Relaxed structures: amorphous SiO2/HfO2 with an oxide layer of 75% Cs and 25% Al

Each slab has the added oxide between SiO2 below and HfO2 above. Learned potentials melted, quenched and relaxed it. DFT then relaxed only its middle, for up to 12 steps.

A slab (Al2Cs6Hf24O102Si24), relaxed in r2SCAN:
158
Lattice="10.5 0 0 0 10.5 0 0 0 30" pbc="T T F"
O 2.121 7.28 5.243
O 0.8 4.905 5.259
O 3.674 9.359 5.549
O 0.813 2.128 5.605
O 10.127 7.461 5.614
O 4.831 1.484 5.653
O 3.021 3.514 5.72
Si 0.868 6.426 5.827
O 6.137 9.443 5.884
Si 1.425 3.586 6.008
O 0.05 10.174 6.018
Si 4.831 10.38 6.127
Si 3.241 7.932 6.215
Si 4.372 2.923 6.409
O 5.405 4.219 6.393
O 4.287 6.705 6.4
O 6.742 6.724 6.636
Si 9.913 8.779 6.568
Si 0.687 0.964 6.755
O 8.355 8.876 6.798
Si 6.857 8.357 6.88
Si 5.452 5.758 7.006
O 1.055 6.288 7.446
O 2.126 0.716 7.497
O 1.073 3.748 7.583
O 2.691 8.242 7.733
O 4.603 10.493 7.719
O 10.264 1.556 7.978
O 4.023 2.496 7.952
O 0.096 8.623 8.03
Si 3.498 0.993 8.35
Si 1.317 7.613 8.336
O 6.269 8.581 8.366
O 5.309 5.519 8.613
Si 0.381 2.865 8.738
O 9.626 3.791 9.207
O 6.638 0.311 9.783
O 3.444 0.755 9.917
O 1.203 7.253 9.876
Si 6.337 9.212 9.854
O 1.239 2.49 10.05
Si 4.939 5.523 10.165
O 7.664 2.605 10.49
O 3.464 6.126 10.462
O 4.851 9.049 10.535
Si 8.857 3.689 10.608
O 4.877 4.024 10.829
O 7.521 8.63 10.853
Si 7.349 1.126 10.986
O 8.223 5.104 10.991
Si 3.626 10.05 10.963
O 5.999 6.349 11.105
O 2.216 9.306 11.117
Si 1.185 8.084 11.254
O 8.704 0.333 11.448
O 10.191 8.594 11.519
Si 1.012 2.964 11.638
O 1.608 4.509 11.609
O 9.874 3.214 11.761
Si 2.62 5.711 11.802
Si 8.726 9.234 11.827
Si 7.171 5.677 12.063
O 6.392 1.183 12.291
O 1.823 7.034 12.34
O 3.981 0.15 12.405
Si 4.866 4.075 12.466
O 1.466 2.096 12.842
O 6.36 4.516 12.917
O 3.765 5.239 12.91
Si 4.99 1.186 13.134
O 4.42 2.699 13.118
O 7.863 6.596 13.131
O 8.507 9.076 13.413
Cs 5.356 8.278 13.806
Cs 9.176 1.629 14.244
Al 8.67 7.561 14.353
O 5.197 0.623 14.585
O 10.181 7.145 15.119
Cs 1.833 3.874 15.21
O 7.688 7.393 15.865
O 7.055 10.073 16.137
Cs 1.325 9.828 16.167
Hf 5.998 1.205 16.394
O 7.447 2.467 16.389
O 4.423 2.56 16.351
O 9.359 4.508 16.466
Hf 9.475 6.461 16.902
Cs 5.075 6.169 17.078
Al 7.574 8.753 17.054
O 9.255 8.654 17.591
Hf 8.019 3.782 17.771
Hf 3.978 2.594 18.24
O 8.005 5.76 18.271
O 5.516 0.987 18.379
O 2.608 1.174 18.422
O 5.981 3.862 18.528
O 6.557 8.476 18.457
O 2.71 4.11 18.591
O 0.067 6.361 18.557
O 1.172 9.445 18.997
O 9.06 0.649 19.109
O 9.207 3.546 19.373
Hf 9.749 9.324 19.454
O 5.475 6.421 19.918
Hf 9.302 5.653 19.984
Hf 2.002 0.419 20.13
Cs 2.72 7.349 20.093
O 8.709 7.64 20.222
O 4.389 2.567 20.303
Hf 6.719 7.919 20.288
Hf 5.705 0.927 20.387
O 0.981 2.21 20.428
Hf 5.665 4.439 20.436
Hf 2.084 3.884 20.471
Hf 9.264 1.879 20.616
O 7.254 2.154 20.725
O 0.52 5.047 20.94
O 7.014 9.907 20.879
O 3.856 10.398 20.884
O 7.497 5.133 21
O 0.123 10.436 21.041
O 3.757 4.897 21.064
O 9.125 3.548 22.622
O 2.126 3.551 22.618
O 5.623 3.553 22.62
O 2.125 8.799 22.634
O 5.624 8.801 22.634
O 9.124 8.797 22.632
O 2.126 0.826 22.821
O 5.628 0.826 22.823
O 9.126 0.82 22.826
O 2.125 6.078 22.819
O 5.631 6.077 22.823
O 9.128 6.075 22.819
Hf 0.376 4.963 23.104
Hf 3.877 4.965 23.104
Hf 7.378 4.963 23.107
Hf 0.377 10.211 23.117
Hf 3.876 10.213 23.117
Hf 7.375 10.211 23.119
Hf 2.127 2.302 24.203
Hf 5.627 2.301 24.204
Hf 9.127 2.297 24.206
Hf 2.127 7.544 24.213
Hf 5.628 7.546 24.215
Hf 9.128 7.544 24.213
O 0.377 1.153 24.636
O 3.877 1.154 24.634
O 7.377 1.152 24.639
O 0.379 3.592 24.575
O 3.873 3.593 24.575
O 7.372 3.59 24.576
O 0.376 6.397 24.635
O 3.876 6.398 24.633
O 7.382 6.397 24.637
O 0.377 8.839 24.589
O 3.875 8.839 24.589
O 7.372 8.838 24.59

A slab (Al2Cs6Hf24O102Si24), relaxed in r2SCAN:
158
Lattice="10.5 0 0 0 10.5 0 0 0 30" pbc="T T F"
O 8.537 1.519 5.259
O 7.627 9.33 5.295
O 7.318 6.586 5.361
O 8.149 4.062 5.534
O 9.685 7.836 5.491
O 0.241 3.421 5.602
O 1.026 5.926 5.765
Si 9.214 2.897 5.918
O 5.529 4.662 5.906
Si 8.112 7.9 5.925
Si 7.677 0.293 5.99
Si 7.079 5.138 6.096
O 2.837 4.144 6.153
Si 0.442 7.311 6.344
O 6.146 0.677 6.423
Si 1.261 4.443 6.403
O 1.574 8.473 6.61
Si 4.309 4.074 6.832
O 4.557 2.524 7.144
O 8.451 0.153 7.408
O 9.367 2.627 7.516
O 7.882 7.853 7.546
Si 5.653 1.527 7.742
O 7.405 5.312 7.687
O 10.353 6.924 7.795
O 3.285 7.091 7.907
O 0.984 4.418 8.023
Si 2.449 8.462 7.993
Si 8.473 1.536 8.276
O 7.002 2.208 8.346
O 4.376 4.827 8.266
O 3.362 9.729 8.341
Si 7.291 6.694 8.536
O 5.745 7.101 8.684
Si 4.351 6.326 8.842
O 5.307 0.625 9.014
Si 0.093 7.579 9.315
O 1.502 8.365 9.283
Si 0.637 4.629 9.587
Si 4.056 10.351 9.632
O 9.018 0.967 9.689
O 7.81 6.429 10.032
O 9.683 8.791 9.964
O 0.314 6.169 10.094
O 9.905 3.753 10.2
O 3.186 1.004 10.342
O 3.753 6.32 10.322
O 1.966 4.082 10.355
Si 9.729 10.325 10.624
O 4.483 9.257 10.728
O 0.746 0.38 10.896
Cs 5.78 2.753 11.296
Si 2.132 0.822 11.571
Si 7.428 6.161 11.66
Si 9.567 3.805 11.818
O 5.775 5.69 11.802
Si 4.198 6.109 11.854
Si 1.996 3.902 11.968
O 8.264 4.752 11.994
O 9.04 10.302 12.066
O 2.194 2.294 12.307
Si 4.072 9.145 12.313
O 9.24 2.367 12.419
O 0.504 4.33 12.509
O 3.25 4.872 12.458
O 2.699 10.066 12.475
O 7.725 7.321 12.619
O 3.87 7.534 12.613
Si 8.731 0.986 13.202
O 7.085 1.167 13.174
O 5.182 9.769 13.245
Cs 10.032 7.999 13.987
Si 6.32 0.051 14.167
O 7.519 9.575 14.543
O 9.42 0.768 14.609
O 5.623 0.826 15.361
Cs 5.618 7.203 15.383
Cs 6.574 3.748 15.902
Al 8.354 10.203 16.071
Cs 1.599 0.528 16.35
O 9.597 9.113 16.628
Cs 1.244 5.006 16.817
O 4.074 5.172 16.86
O 6.74 9.521 16.899
O 8.013 1.174 17.112
Al 6.158 0.798 17.165
O 5.006 2.119 17.558
O 8.947 3.846 17.889
O 7.884 7.28 18.112
O 4.87 7.461 18.247
O 0.715 2.822 18.595
Hf 6.484 8.564 18.619
Hf 9.75 8.685 18.594
O 10.39 0.192 18.748
O 6.423 4.78 18.664
Hf 4.377 5.338 18.728
O 5.742 0.162 18.82
Hf 9.392 1.987 18.783
O 1.349 8.554 18.766
O 3.013 10.447 18.838
Hf 8.488 5.466 18.861
O 10.173 6.663 18.93
Hf 4.03 1.668 19.249
O 3.255 3.609 19.291
Hf 3.493 8.54 19.419
O 2.838 6.519 19.522
O 8.045 9.506 19.633
O 7.756 1.977 20.019
Hf 1.442 3.275 20.399
Hf 1.105 7.026 20.43
Hf 1.259 10.409 20.369
Hf 6.78 0.269 20.545
Hf 6.573 3.776 20.505
O 5.323 8.948 20.504
O 2.498 1.543 20.698
O 8.172 4.893 20.666
O 5.313 1.837 20.815
O 10.412 1.779 20.806
O 0.562 5.1 20.8
O 10.368 8.746 20.83
O 5.072 5.015 20.858
O 2.472 8.768 21.043
O 1.119 3.459 22.535
O 6.367 3.464 22.515
O 1.118 6.964 22.538
O 6.365 6.968 22.517
O 1.119 10.466 22.537
O 6.364 10.475 22.513
O 3.838 3.466 22.718
O 9.092 3.461 22.723
O 3.835 6.968 22.715
O 9.092 6.964 22.725
O 3.835 10.467 22.716
O 9.091 10.463 22.721
Hf 4.955 1.717 22.997
Hf 10.21 1.712 23.017
Hf 4.953 5.217 22.998
Hf 10.207 5.212 23.02
Hf 4.952 8.719 22.996
Hf 10.208 8.715 23.02
Hf 2.374 3.463 24.117
Hf 7.615 3.462 24.103
Hf 2.374 6.965 24.117
Hf 7.615 6.965 24.104
Hf 2.374 10.465 24.118
Hf 7.615 10.466 24.102
O 1.079 1.716 24.494
O 3.523 1.714 24.535
O 6.322 1.721 24.474
O 8.765 1.711 24.536
O 1.077 5.214 24.494
O 3.521 5.216 24.532
O 6.322 5.219 24.471
O 8.761 5.212 24.535
O 1.078 8.716 24.494
O 3.522 8.715 24.534
O 6.322 8.724 24.467
O 8.762 8.715 24.537

A slab (Al2Cs6Hf24O102Si24), relaxed in r2SCAN:
158
Lattice="10.5 0 0 0 10.5 0 0 0 30" pbc="T T F"
O 0.289 7.352 5.307
O 8.168 8.371 5.305
O 5.524 9.154 5.436
O 7.539 0.433 5.465
O 8.546 5.795 5.514
O 2.95 8.216 5.511
O 7.878 3.098 5.84
Si 9.219 7.242 5.839
Si 7.068 9.426 5.907
O 3.415 0.221 6.167
O 9.895 1.526 6.234
O 10.325 4.081 6.212
Si 1.636 7.568 6.233
Si 4.06 9.236 6.166
Si 8.265 1.59 6.342
Si 8.732 4.411 6.333
O 1.94 2.366 6.36
Si 0.412 2.685 6.777
O 2.099 6.208 7.006
Si 2.875 1.327 7.211
O 1.203 8.597 7.423
O 9.375 7.399 7.457
O 7.112 9.356 7.539
O 4.313 8.902 7.717
O 7.849 1.303 7.921
O 4.19 2.051 7.857
O 8.316 4.594 7.877
Si 10.303 8.498 8.22
O 9.588 9.929 8.171
O 1.874 0.763 8.401
O 0.317 2.795 8.405
O 5.764 4.244 8.406
O 3.12 4.274 8.431
Si 2.657 5.803 8.48
Si 8.041 10.284 8.506
Si 4.426 3.384 8.759
O 3.954 6.67 8.936
Si 7.249 4.684 9.099
Si 4.031 8.28 9.168
Si 0.962 1.683 9.375
O 1.496 5.825 9.606
O 7.729 6.182 9.71
O 10.069 7.904 9.715
O 2.677 8.716 9.949
O 5.255 8.709 10.148
O 7.698 10.141 10.06
O 10.308 0.989 10.259
O 4.548 3.075 10.324
O 1.96 2.428 10.387
O 7.356 3.789 10.439
Si 8.978 6.927 10.474
O 4.537 0.584 11.191
Si 1.111 5.808 11.181
O 9.978 5.908 11.268
O 8.264 7.948 11.533
Si 5.005 9.578 11.516
Si 4.639 2.134 11.62
Si 2.289 8.656 11.573
Si 7.895 9.527 11.551
Si 9.893 1.194 11.813
Si 1.857 2.842 11.935
O 1.892 7.048 11.887
O 8.738 2.305 11.979
Si 7.45 3.273 12.004
O 1.556 4.447 11.984
O 1.233 9.669 12.062
O 6.068 2.404 12.294
O 3.81 8.817 12.303
O 6.44 9.605 12.294
O 9.061 10.36 12.327
O 0.672 1.919 12.585
O 3.346 2.553 12.562
Cs 5.194 6.083 12.606
O 7.529 4.369 13.139
Cs 10.237 8.047 14.064
Al 7.547 4.661 14.965
O 9.175 5.348 15.221
O 6.118 5.701 15.229
Cs 9.946 2.246 15.317
Cs 2.938 5.394 15.811
O 7.366 3.173 15.918
Cs 3.419 1.131 16.154
O 7.877 7.678 16.343
Cs 7.399 10.44 16.342
O 1.379 3.059 16.834
Hf 9.334 6.377 16.937
O 0.5 7.652 16.869
O 4.579 8.025 16.893
Hf 6.231 6.775 16.954
O 4.852 3.166 17.293
O 7.663 5.337 17.557
Hf 6.732 3.498 17.819
O 9.742 10.262 18.202
O 5.508 0.07 18.337
O 10.139 4.984 18.333
O 5.401 5.269 18.41
Hf 1.151 3.565 18.631
O 2.702 4.926 18.572
Hf 0.443 8.713 18.562
O 2.418 9.727 18.571
Hf 4.451 8.915 18.665
O 9.219 7.495 18.846
O 7.868 1.922 18.854
Al 4.199 3.761 18.938
O 6.246 7.774 18.923
O 2.945 2.439 19.292
O 0.469 1.99 19.702
O 5.656 2.889 19.667
Hf 9.329 0.804 19.82
Hf 6.046 1 20.015
O 0.939 7.334 19.969
Hf 2.278 0.716 20.066
Hf 9.623 6.004 20.051
Hf 5.852 6.23 20.106
O 3.991 7.465 20.05
Hf 2.5 6.134 20.183
O 7.704 5.328 20.495
O 0.584 10.079 20.532
O 4.195 10.409 20.531
O 0.797 4.826 20.609
O 4.208 4.885 20.617
O 7.665 10.366 20.59
O 2.439 0.911 22.224
O 5.936 0.908 22.222
O 9.439 0.906 22.222
O 2.432 6.159 22.218
O 5.938 6.157 22.22
O 9.441 6.156 22.22
O 2.437 3.633 22.413
O 5.939 3.631 22.414
O 9.438 3.628 22.409
O 2.439 8.885 22.415
O 5.938 8.881 22.412
O 9.438 8.88 22.411
Hf 4.188 4.748 22.701
Hf 7.69 4.748 22.702
Hf 0.687 4.75 22.702
Hf 0.689 10.001 22.705
Hf 4.189 10.001 22.706
Hf 7.689 9.998 22.704
Hf 2.438 2.165 23.806
Hf 5.938 2.163 23.805
Hf 9.438 2.164 23.804
Hf 2.437 7.413 23.802
Hf 5.938 7.413 23.802
Hf 9.438 7.413 23.803
O 0.688 0.873 24.177
O 4.189 0.874 24.179
O 7.688 0.872 24.174
O 0.686 3.315 24.231
O 4.187 3.315 24.231
O 7.689 3.314 24.232
O 0.687 6.122 24.176
O 4.184 6.123 24.169
O 7.69 6.122 24.172
O 0.687 8.564 24.232
O 4.188 8.563 24.231
O 7.687 8.563 24.231

A slab (Al2Cs6Hf24O102Si24), relaxed in r2SCAN:
158
Lattice="10.5 0 0 0 10.5 0 0 0 30" pbc="T T F"
O 8.62 4.161 5.192
O 0.747 5.16 5.35
O 5.714 4.137 5.384
O 2.702 7.331 5.477
O 5.277 7.773 5.664
O 3.892 2.138 5.812
O 7.341 6.293 5.801
Si 7.195 4.681 5.862
Si 10.064 4.243 6.011
O 3.81 9.864 5.989
O 3.202 4.806 6.1
Si 2.022 5.938 6.067
Si 4.367 3.67 6.234
Si 3.845 8.242 6.231
O 0.061 2.708 6.361
O 7.486 8.92 6.45
Si 6.628 7.547 6.518
O 9.301 0.423 6.63
Si 3.911 0.792 6.77
Si 8.727 9.537 7.281
O 7.202 4.192 7.4
O 1.394 6.51 7.449
O 9.757 8.275 7.363
Si 9.943 1.676 7.485
O 9.688 4.899 7.463
O 2.667 0.768 7.78
O 5.21 1.019 7.766
O 4.679 3.568 7.824
O 3.847 7.892 7.835
O 6.277 7.185 8.084
Si 0.535 7.675 8.17
Si 8.517 4.153 8.32
O 8.979 2.593 8.436
O 1.433 8.998 8.414
O 0.371 0.977 8.616
O 8.257 10.079 8.732
Si 1.675 0.043 8.818
Si 5.148 2.332 8.752
Si 4.896 7.31 8.942
Cs 1.653 3.757 9.036
O 3.771 6.071 9.433
O 6.54 2.563 9.548
O 0.08 6.993 9.57
O 8.303 4.934 9.676
O 4.038 2.268 9.925
O 4.646 8.65 9.989
O 2.224 0.197 10.304
O 5.9 6.573 10.292
Si 8.377 9.905 10.354
O 7.892 8.396 10.683
O 9.893 9.972 10.911
Si 3.453 5.821 11.002
O 7.556 0.662 11.054
Si 7.011 2.188 11.073
O 1.832 5.706 11.102
Si 0.445 6.53 11.09
Si 8.451 4.874 11.287
Si 6.874 7.299 11.316
Si 4.161 2.728 11.488
O 8.055 3.32 11.638
O 3.934 4.336 11.578
O 9.985 5.291 11.575
Si 4.527 8.464 11.596
Si 2.587 0.268 11.886
O 5.658 2.317 11.995
O 7.617 6.035 12.047
O 3.709 7.094 11.975
O 0.468 7.827 12.029
O 3.031 1.825 12.226
O 3.835 9.788 12.21
O 5.972 8.231 12.323
Si 10.427 9.381 12.378
O 1.291 10.281 12.689
O 9.457 9.426 13.586
Cs 6.82 10.171 14.581
Cs 1.783 7.654 14.928
O 3.562 0.551 15.484
Cs 4.533 3.248 15.475
Cs 0.291 0.922 15.946
O 4.538 8.175 16.291
O 7.95 1.729 16.441
O 3.032 5.642 16.41
Hf 3.905 9.947 16.937
Hf 4.31 6.516 17.439
O 2.052 9.484 17.541
O 5.724 0.142 17.649
Cs 9.033 4.42 17.636
O 5.797 5.194 17.684
Al 7.033 1.359 17.79
O 6.789 2.758 18.941
O 4.25 8.002 19.065
O 0.17 0.441 19.199
O 7.613 0.427 19.213
O 3.767 0.044 19.323
O 3.746 2.981 19.325
O 0.817 3.345 19.261
O 3.627 5.434 19.267
Hf 5.393 4.206 19.422
O 0.2 8.317 19.386
O 7.398 8.393 19.361
Hf 1.828 9.703 19.497
Hf 5.682 9.651 19.587
Al 2.271 4.196 19.841
Hf 9.127 9.709 19.826
O 9.025 5.993 20.381
O 5.768 5.844 20.612
Hf 0.33 2.008 20.698
O 1.803 5.776 20.706
Hf 3.807 6.966 20.74
Hf 3.796 1.609 20.815
Hf 7.425 1.885 20.827
Hf 0.211 6.939 20.846
Hf 7.383 7.03 20.845
O 5.669 0.61 20.947
O 1.975 0.694 20.954
O 2.225 8.344 21.127
O 9.099 0.598 21.213
O 9.046 3.108 21.199
O 2.205 3.163 21.338
O 5.658 3.157 21.265
O 5.535 8.351 21.275
O 9.072 8.373 21.373
O 0.349 1.974 22.917
O 3.848 1.979 22.915
O 7.356 1.974 22.917
O 0.353 7.223 22.925
O 3.852 7.227 22.922
O 7.361 7.222 22.925
O 0.351 4.501 23.118
O 3.853 4.505 23.11
O 7.353 4.502 23.114
O 7.353 9.749 23.119
O 0.348 9.751 23.12
O 3.85 9.753 23.114
Hf 2.102 3.391 23.398
Hf 5.601 3.392 23.398
Hf 9.102 3.389 23.402
Hf 2.099 8.639 23.407
Hf 5.6 8.64 23.406
Hf 9.102 8.637 23.411
Hf 0.349 0.728 24.505
Hf 3.849 0.729 24.499
Hf 7.351 0.726 24.503
Hf 0.352 5.974 24.509
Hf 3.854 5.975 24.504
Hf 7.355 5.973 24.508
O 2.099 2.024 24.873
O 5.598 2.022 24.869
O 9.1 2.022 24.878
O 2.106 4.828 24.926
O 5.602 4.829 24.925
O 9.101 4.827 24.93
O 2.101 7.271 24.881
O 5.603 7.271 24.878
O 9.105 7.269 24.887
O 2.1 10.083 24.929
O 5.598 10.082 24.927
O 9.099 10.081 24.933

A slab (Al2Cs6Hf24O102Si24), relaxed in r2SCAN:
158
Lattice="10.5 0 0 0 10.5 0 0 0 30" pbc="T T F"
O 6.755 5.609 5.316
O 3.919 6.022 5.307
O 9.316 6.219 5.324
O 10.026 8.776 5.323
O 8.464 3.611 5.491
O 1.366 6.71 5.489
O 8.96 0.891 5.705
Si 8.218 5.173 5.89
Si 10.4 7.28 5.891
O 2.693 2.35 6.003
Si 5.292 5.45 5.99
O 5.055 3.831 6.058
O 0.951 0.298 6.171
Si 9.948 10.167 6.173
Si 2.692 6.386 6.341
Si 8.991 2.382 6.41
O 4.995 1.237 6.698
Si 4.161 2.634 6.675
O 0.071 2.704 6.682
Si 1.38 1.749 6.769
O 3.12 7.67 7.235
O 5.299 9.043 7.309
O 2.547 5.173 7.434
O 5.401 6.365 7.357
O 8.339 5.241 7.509
O 10.437 7.407 7.522
O 9.418 9.768 7.671
Si 5.199 0.071 7.824
O 8.08 2.36 7.764
Si 4.609 7.704 7.892
O 3.86 3.095 8.197
O 1.715 1.569 8.332
O 6.625 0.3 8.532
Si 9.597 8.398 8.521
O 3.906 0.121 8.802
Si 3.162 4.442 8.762
O 8.208 7.57 8.79
Si 8.342 5.941 8.95
Si 7.76 1.383 9.072
Si 2.484 0.634 9.364
O 5.059 7.892 9.417
O 4.071 5.571 9.521
O 1.308 10.082 9.691
O 9.147 0.79 9.801
O 9.618 5.467 9.812
O 7.132 5.444 9.941
O 2.228 4.056 10.034
O 9.823 8.793 10.062
O 6.933 2.131 10.225
Si 4.417 6.849 10.446
Si 10.344 10.293 10.432
O 2.708 1.468 10.678
O 0.997 6.765 10.82
O 3.305 7.803 11.082
Si 10.316 5.744 11.238
Si 6.511 5.253 11.429
O 5.705 3.878 11.585
O 5.449 6.48 11.61
Cs 6.899 9.384 11.621
Si 6.299 2.348 11.739
Si 2.074 4.233 11.659
O 0.456 4.357 11.833
Si 2.106 7.148 11.927
O 4.913 1.472 11.994
O 0.084 10.466 12
Si 3.31 1.571 12.154
O 2.672 5.631 12.321
O 9.569 6.502 12.439
O 2.773 3.083 12.567
O 7.392 5.409 12.756
O 7.305 2.001 12.868
O 2.72 0.451 13.12
O 1.704 8.163 13.057
Al 1.301 9.883 13.18
Si 8.406 6.397 13.589
O 7.878 7.901 13.945
Cs 4.737 5.53 14.632
Cs 8.945 1.091 14.75
O 0.718 9.893 14.791
O 8.685 5.816 15.05
Hf 8.146 7.767 16.053
O 2.696 7.251 16.171
Hf 1.303 8.682 16.26
Cs 1.909 2.413 16.478
O 6.19 7.291 16.459
O 10.138 7.678 16.63
Cs 4.89 10.162 16.648
O 7.965 9.627 16.795
Cs 8.792 3.958 17.296
O 1.949 10.26 17.26
O 4.051 4.885 17.451
Hf 2.776 6.393 17.97
O 8.193 7.023 18.029
O 0.926 5.508 18.361
Hf 6.205 6.985 18.407
O 1.469 8.052 18.435
Al 8.043 9.703 18.577
O 0.382 1.398 18.746
O 5.222 2.186 18.818
Hf 10.078 7.181 18.842
O 6.484 4.988 18.886
O 4.239 7.421 18.911
O 6.439 8.935 19.015
O 9.661 9.136 19.067
Hf 4.685 4.061 19.201
Hf 1.286 10.019 19.204
O 8.02 0.79 19.392
O 9.239 5.518 19.835
O 2.984 4.911 19.872
O 3.159 9.789 19.915
Hf 6.468 1.731 20.328
Hf 9.798 1.671 20.362
Hf 1.057 5.07 20.386
Hf 4.739 8.822 20.44
O 8.121 3.061 20.484
Hf 7.547 5.035 20.723
O 6.181 6.79 20.797
O 0.636 6.927 20.808
O 0.407 3.29 20.92
O 0.393 0.094 20.956
O 5.738 3.604 20.951
O 5.716 10.49 20.962
O 4.29 1.659 22.576
O 9.54 1.664 22.573
O 4.293 5.16 22.576
O 9.543 5.165 22.575
O 4.295 8.665 22.578
O 9.547 8.658 22.576
O 1.565 1.659 22.769
O 6.814 1.66 22.772
O 1.568 5.16 22.771
O 6.818 5.161 22.77
O 1.573 8.659 22.77
O 6.821 8.658 22.771
Hf 0.451 3.41 23.056
Hf 5.7 3.411 23.059
Hf 0.453 6.911 23.06
Hf 5.704 6.91 23.06
Hf 0.453 10.408 23.056
Hf 5.701 10.409 23.061
Hf 3.036 1.658 24.158
Hf 8.285 1.66 24.157
Hf 3.036 5.157 24.16
Hf 8.288 5.16 24.159
Hf 3.039 8.659 24.161
Hf 8.29 8.659 24.16
O 4.327 3.409 24.528
O 9.578 3.412 24.526
O 4.33 6.907 24.529
O 9.581 6.91 24.531
O 4.33 10.411 24.533
O 9.58 10.412 24.524
O 1.887 3.407 24.586
O 7.137 3.412 24.587
O 1.889 6.91 24.589
O 7.14 6.909 24.589
O 1.888 10.408 24.585
O 7.139 10.408 24.586

A slab (Al2Cs6Hf24O102Si24), relaxed in r2SCAN:
158
Lattice="10.5 0 0 0 10.5 0 0 0 30" pbc="T T F"
O 10.09 9.16 5.206
O 9.346 1.275 5.29
O 10.116 6.56 5.276
O 9.196 4.045 5.422
O 2.081 8.043 5.516
Si 0.441 7.893 5.787
O 7.469 5.895 5.956
Si 9.2 10.285 5.982
Si 9.087 5.543 6.067
O 4.703 9.292 6.106
O 7.614 9.796 6.078
Si 9.341 2.633 6.211
O 5.853 1.203 6.272
O 4.55 5.86 6.263
Si 3.198 8.731 6.588
Si 6.062 10.117 6.617
O 5.995 3.833 6.733
Si 6.083 5.442 6.729
O 0.166 2.857 7.113
Si 6.465 2.39 7.215
O 8.076 2.392 7.191
O 2.293 9.936 7.182
O 0.282 7.858 7.429
O 10.027 10.475 7.387
O 1.754 5.787 7.53
Si 3.392 6.002 7.464
O 9.614 5.577 7.644
O 3.493 7.612 7.74
Si 1.002 10.329 8.082
O 6.267 6.156 8.172
Si 0.398 6.431 8.239
O 6.15 9.936 8.234
O 3.85 4.76 8.434
O 1.461 1.271 8.663
O 6.029 2.026 8.733
Si 0.568 2.601 8.655
Si 5.269 5.364 9.313
Si 5.812 0.543 9.438
O 0.684 9.469 9.435
O 9.696 2.225 9.464
O 1.239 3.782 9.575
O 4.171 0.411 9.767
O 0.243 6.628 9.79
O 6.144 4.239 10.017
Cs 7.848 8.05 9.956
O 4.926 6.605 10.311
O 6.659 0.169 10.694
O 2.547 7.257 10.894
Si 9.502 2.005 11.046
Si 0.581 9.779 11.016
Si 1.352 3.863 11.226
Si 1.028 6.884 11.199
Si 3.66 10.443 11.221
O 9.908 0.389 11.398
Si 4.059 7.386 11.448
O 8.03 2.556 11.453
Si 6.881 3.836 11.472
O 2.041 10.311 11.463
O 2.863 3.414 11.633
O 4.336 8.992 11.574
O 0.285 8.287 11.722
O 0.21 2.845 11.807
O 1.014 5.371 11.817
O 7.548 5.107 12.064
O 5.567 3.152 12.235
O 4.029 1.073 12.336
Si 4.036 2.717 12.561
O 4.405 6.72 12.861
Cs 6.755 0.454 13.438
O 3.683 2.938 14.092
Cs 7.348 6.903 14.062
O 2.185 7.362 14.18
Si 3.691 6.942 14.365
Cs 2.16 10.326 14.742
O 4.576 8.226 15
O 4.084 5.606 15.204
Al 3.968 3.886 15.527
O 7.771 5.196 16.109
Cs 0.592 6.013 16.137
O 5.463 3.231 16.304
O 5.102 10.469 16.31
Si 4.655 8.882 16.506
O 2.719 3.544 16.692
Cs 10.027 2.416 16.971
O 3.215 8.762 17.229
Hf 6.624 4.655 17.442
O 5.772 8.065 17.366
Hf 5.766 1.534 17.469
O 7.304 2.856 18.146
O 6.707 0.166 18.636
Hf 2.824 3.57 18.633
O 4.702 4.871 18.634
O 1.175 7.561 18.631
O 9.466 10.465 18.59
O 4.415 1.965 18.779
O 1.311 4.874 18.764
O 1.482 2.164 18.938
O 7.873 5.247 18.987
Al 2.775 8.593 18.962
Hf 6.192 8.697 19.211
Hf 10.226 8.789 19.338
O 8.189 8.228 19.404
O 4.301 9.528 19.572
O 1.576 9.766 19.653
O 3.171 7.138 20.076
Hf 8.174 0.414 20.249
Hf 7.955 3.441 20.177
Hf 1.348 6.099 20.242
O 9.408 2.017 20.327
Hf 1.029 1.007 20.437
O 6.138 7.102 20.419
Hf 4.824 0.798 20.486
Hf 4.668 5.708 20.451
O 6.683 1.903 20.623
Hf 8.211 6.427 20.582
O 10.117 7.16 20.655
O 2.942 1.179 20.943
O 2.919 4.616 20.864
O 9.465 4.671 20.947
O 6.43 4.606 21.025
O 6.437 9.855 21.009
O 9.875 9.94 21.031
O 1.119 0.603 22.611
O 4.63 0.597 22.615
O 8.13 0.602 22.613
O 4.63 5.847 22.61
O 1.114 5.85 22.608
O 8.118 5.853 22.611
O 1.119 3.327 22.802
O 4.622 3.321 22.799
O 8.12 3.326 22.804
O 1.125 8.577 22.797
O 4.627 8.574 22.803
O 8.126 8.575 22.808
Hf 2.871 4.44 23.089
Hf 6.371 4.444 23.094
Hf 9.868 4.445 23.092
Hf 2.875 9.693 23.094
Hf 6.378 9.693 23.097
Hf 9.875 9.697 23.095
Hf 1.12 1.86 24.193
Hf 4.623 1.859 24.194
Hf 8.122 1.859 24.194
Hf 1.121 7.11 24.188
Hf 4.624 7.107 24.191
Hf 8.124 7.107 24.195
O 2.872 0.568 24.562
O 6.379 0.569 24.566
O 9.875 0.569 24.568
O 2.871 3.009 24.619
O 6.368 3.01 24.623
O 9.87 3.011 24.621
O 2.872 5.817 24.553
O 6.373 5.818 24.567
O 9.869 5.819 24.563
O 2.872 8.257 24.619
O 6.372 8.259 24.625
O 9.878 8.26 24.621
